Relaxed structures: Fm-3m SnTe(100) on I4/mmm Cs2HgO2(001)

1 cell of SnTe(100) on 1 of Cs2HgO2(001), with [01-1] along [010]; the film is strained by −2.8% and −2.8% in the plane and +0.3% along its normal. The learned potential PET-MAD placed the film on the substrate, for up to three pairs of terminations. DFT then relaxed up to 6 Å on each side of the interface, with the rest of the substrate held and the rest of the film rigid, and the same atoms of each slab alone.

The interface (6 Cs, 3 Hg, 6 O, 7 Sn and 7 Te atoms), relaxed in r2SCAN+rVV10:
29
Lattice="4.3577 0 0 0 4.3577 0 0 0 56" pbc="T T F"
Cs 2.184 2.185 6.932
O 0.009 0.009 7.49
Hg 0.004 0.004 9.455
O 0 0 11.423
Cs 2.179 2.179 11.837
Cs 0 0 14.332
O 2.179 2.179 14.746
Hg 2.179 2.179 16.729
O 2.179 2.179 18.713
Cs 0 0 19.126
Cs 2.179 2.179 21.622
O 0.001 0.002 22.041
Hg 0.008 4.355 24.01
O 0.016 4.349 25.972
Cs 2.197 2.174 26.469
Te 0.107 2.179 29.994
Sn 2.315 0.005 30.108
Sn 0.125 2.185 33.035
Te 2.304 0.008 33.095
Sn 2.301 0.007 36.289
Te 0.122 2.186 36.289
Te 2.301 0.007 39.467
Sn 0.122 2.186 39.467
Sn 2.301 0.007 42.644
Te 0.122 2.186 42.644
Te 2.289 0.007 45.858
Sn 0.113 2.192 45.925
Sn 2.301 0.011 48.859
Te 0.118 2.183 48.996

The strained slab of Fm-3m SnTe(100) alone (7 Sn and 7 Te atoms), relaxed in r2SCAN+rVV10:
14
Lattice="4.3577 0 0 0 4.3577 0 0 0 33.6" pbc="T T F"
Te 0.134 2.184 7.277
Sn 2.313 0.026 7.411
Sn 0.137 2.189 10.339
Te 2.316 0.001 10.409
Sn 2.32 0.007 13.617
Te 0.141 2.186 13.617
Te 2.32 0.007 16.794
Sn 0.141 2.186 16.794
Sn 2.32 0.007 19.972
Te 0.141 2.186 19.972
Te 2.308 0.007 23.185
Sn 0.132 2.192 23.253
Sn 2.32 0.011 26.187
Te 0.137 2.183 26.323
